Relaxed structures: KTaO3/PbHfO3 on NdScO3(001)

Each layer is strained to the substrate's lattice, and an alloy is one ordered cell. In a superlattice, the layers' middles were held while the interfaces relaxed.

Bulk PbHfO3, strained in its (001) plane, started from a⁻a⁻c⁺ tilts (PbHfO3), relaxed in r2SCAN:
{"group": "Pnma", "cell": {"a": 5.683, "b": 8.388, "c": 5.683}, "sites": [["Hf", "4a", 0, 0, 0], ["O", "4c", 0.0067, 0.25, 0.0529], ["O", "8d", 0.2026, 0.0249, 0.7024], ["Pb", "4c", 0.0151, 0.75, 0.5028]]}

A superlattice of the two layers (13 Hf, 11 K, 72 O, 13 Pb and 11 Ta atoms), relaxed in r2SCAN:
120
Lattice="5.683 0 0 0 5.683 0 0 -0.1613 49.2235" pbc="T T T"
Ta 5.665 0.016 -0.004
K 2.852 0.009 1.986
K 0.006 2.843 1.985
O 2.799 2.869 2.028
O 0.019 5.666 1.96
Ta 0.067 -0.003 3.992
O 1.397 1.417 3.982
O 4.247 1.425 3.965
Ta 2.907 2.842 3.969
O 1.395 4.273 3.997
O 4.247 4.269 3.979
K 2.857 0.001 5.973
O 5.671 0.006 5.968
K 0.015 2.841 5.975
O 2.833 2.842 5.979
Ta 0 0 7.96
O 1.421 1.421 7.96
O 4.262 1.421 7.96
Ta 2.841 2.841 7.96
O 1.421 4.262 7.96
O 4.262 4.262 7.96
O 0 0 9.95
K 2.842 0 9.95
K 0 2.841 9.95
O 2.842 2.842 9.95
Ta 0 0 11.94
O 1.421 1.421 11.94
O 4.262 1.421 11.94
Ta 2.841 2.841 11.94
O 1.421 4.262 11.94
O 4.262 4.262 11.94
O 0 0 13.93
K 2.841 0 13.93
K 0 2.842 13.93
O 2.841 2.841 13.93
Ta 0.075 0 15.918
O 1.403 1.415 15.919
O 4.246 1.422 15.924
Ta 2.915 2.842 15.919
O 1.404 4.264 15.915
O 4.245 4.256 15.92
K 2.881 0 17.899
O 5.677 -0.013 17.909
K 0.039 2.841 17.901
O 2.818 2.842 17.906
Ta 0.083 0.007 19.901
O 1.42 1.403 19.906
O 4.256 1.421 19.865
Ta 2.923 2.849 19.902
O 1.411 4.258 19.922
O 4.242 4.263 19.896
O 5.589 0.01 21.868
O 2.872 2.779 21.869
K 0.045 2.854 21.918
Pb 2.96 0.05 22.028
O 1.746 4.567 23.83
Hf 0.034 -0.006 24.005
O 3.992 1.13 24.003
Hf 2.853 2.844 24.002
O 1.166 1.686 24.077
O 4.536 4 24.101
Pb 0.065 2.879 26.059
O 2.672 2.984 26.1
O 0.192 5.517 26.102
Pb 2.795 5.595 26.126
O 4.557 1.683 28.073
O 3.946 4.548 28.139
Hf 5.682 -0.034 28.203
O 1.721 1.09 28.241
Hf 2.845 2.808 28.202
O 1.127 3.936 28.361
Pb 2.897 -0.036 30.292
O 5.487 -0.01 30.303
O 3.036 2.761 30.301
Pb 5.627 2.778 30.305
O 1.12 1.659 32.293
O 1.722 4.501 32.293
Hf 0 -0.062 32.403
Hf 2.841 2.779 32.403
O 3.961 1.058 32.513
O 4.563 3.9 32.513
O 0.205 -0.074 34.505
Pb 2.781 -0.074 34.505
Pb 0.06 2.767 34.505
O 2.637 2.767 34.505
O 4.563 1.634 36.498
O 3.961 4.476 36.498
Hf 0 -0.087 36.608
Hf 2.841 2.755 36.608
O 1.722 1.033 36.718
O 1.12 3.875 36.718
Pb 2.902 -0.099 38.711
O 5.478 -0.099 38.711
O 3.046 2.742 38.711
Pb 5.623 2.742 38.711
O 1.722 4.448 40.671
Hf 0 -0.114 40.813
O 1.129 1.6 40.751
Hf 2.845 2.728 40.809
O 3.97 1.012 40.934
O 4.576 3.837 40.893
Pb 0.053 2.769 42.895
O 2.658 2.833 42.911
O 0.183 5.432 42.922
Pb 2.777 5.51 42.93
O 4.565 1.586 44.895
Hf 5.674 -0.137 45.03
O 1.744 0.948 45.042
Hf 2.831 2.705 45.013
O 3.942 4.435 44.994
O 1.092 3.799 45.165
Pb 2.844 -0.066 47.11
O 5.572 -0.059 47.126
O 2.974 2.563 47.085
Pb 5.611 2.68 47.123
O 1.417 4.184 49.023
O 1.341 1.27 49.086
O 4.345 4.084 49.105
O 4.235 1.181 49.196
Hf 2.827 2.7 49.194
